Relaxed surfaces of HfGeSe (P4/nmm)

Miller indices refer to the conventional cell with roughly a = 3.7 Å, c = 8.1 Å. A slab's termination, or an adsorbate's site, needn't be the most stable one. Unless it was free, the lattice is the bulk crystal's, which may come from another functional.

A (001) slab (4 Ge, 4 Hf and 4 Se atoms), relaxed in PBEsol:
12
Lattice="3.6729 0 0 0 3.6729 0 0 0 29.349" pbc="T T F"
Se 2.755 2.755 7.408
Hf 0.918 0.918 8.488
Ge 2.755 0.918 10.605
Ge 0.918 2.755 10.605
Hf 2.755 2.755 12.749
Se 0.918 0.918 13.713
Se 2.755 2.755 15.636
Hf 0.918 0.918 16.6
Ge 2.755 0.918 18.744
Ge 0.918 2.755 18.744
Hf 2.755 2.755 20.861
Se 0.918 0.918 21.941
